Relaxed point defects in GeHg2Te4 (I-4)

Each is one defect in a periodic cell, named by the atoms that it adds and removes. Nearby atoms may have rearranged, and its site needn't be the most stable one. Unless it was free, the lattice is the bulk crystal's, which may come from another functional.

One interstitial Cu atom (CuGe8Hg16Te32), relaxed in r2SCAN+rVV10 with the lattice free:
57
Lattice="-12.3407 0 0 0 -12.3407 0 18.5111 18.5111 12.1014" pbc="T T T"
Te -1.595 -1.458 1.517
Te -4.61 1.384 1.517
Te -7.856 -7.436 1.596
Te -1.65 -7.4 1.586
Te -4.555 -5.015 1.586
Te 1.651 -4.978 1.596
Te -7.82 -1.252 1.604
Te 1.615 1.178 1.604
Hg -6.257 -3.204 2.869
Hg 0.052 3.13 2.869
Cu -3.102 -0.037 2.989
Hg 0.064 -3.192 3.109
Hg -6.269 3.118 3.109
Te -1.887 -4.755 4.374
Te 4.297 -4.791 4.382
Te 1.876 -1.49 4.393
Te 4.26 1.416 4.393
Te -4.318 4.681 4.374
Te 1.839 4.717 4.382
Te -4.524 -1.544 4.461
Te -1.681 1.47 4.461
Ge -3.075 -3.107 6.023
Ge 9.211 3.033 6.023
Ge 3.052 3.079 6.022
Hg -0.039 6.119 6.026
Hg 6.175 6.148 6.026
Ge 3.084 9.188 6.022
Hg 0.089 -0.104 6.122
Hg 6.047 0.03 6.122
Te 4.716 4.286 7.643
Te 10.85 4.267 7.649
Te 1.42 7.981 7.643
Te 7.626 8 7.649
Te 1.45 1.848 7.687
Te 7.599 1.816 7.685
Te 4.686 10.419 7.687
Te 10.877 10.45 7.685
Hg 3.068 6.133 9.003
Hg 9.238 6.133 9.04
Hg 3.068 12.304 9.04
Hg 9.238 12.304 9.076
Te 7.372 4.521 10.431
Te 13.555 4.494 10.395
Te 11.105 7.745 10.431
Te 4.921 7.772 10.395
Te 7.391 10.655 10.437
Te 13.524 10.685 10.393
Te 4.953 13.922 10.393
Te 11.086 13.952 10.437
Hg 15.476 9.325 11.957
Hg 15.341 15.283 11.957
Ge 12.338 6.106 12.057
Ge 6.138 6.161 12.057
Hg 9.252 9.197 12.054
Ge 6.184 12.319 12.058
Ge 12.293 12.288 12.058
Hg 9.224 15.411 12.054
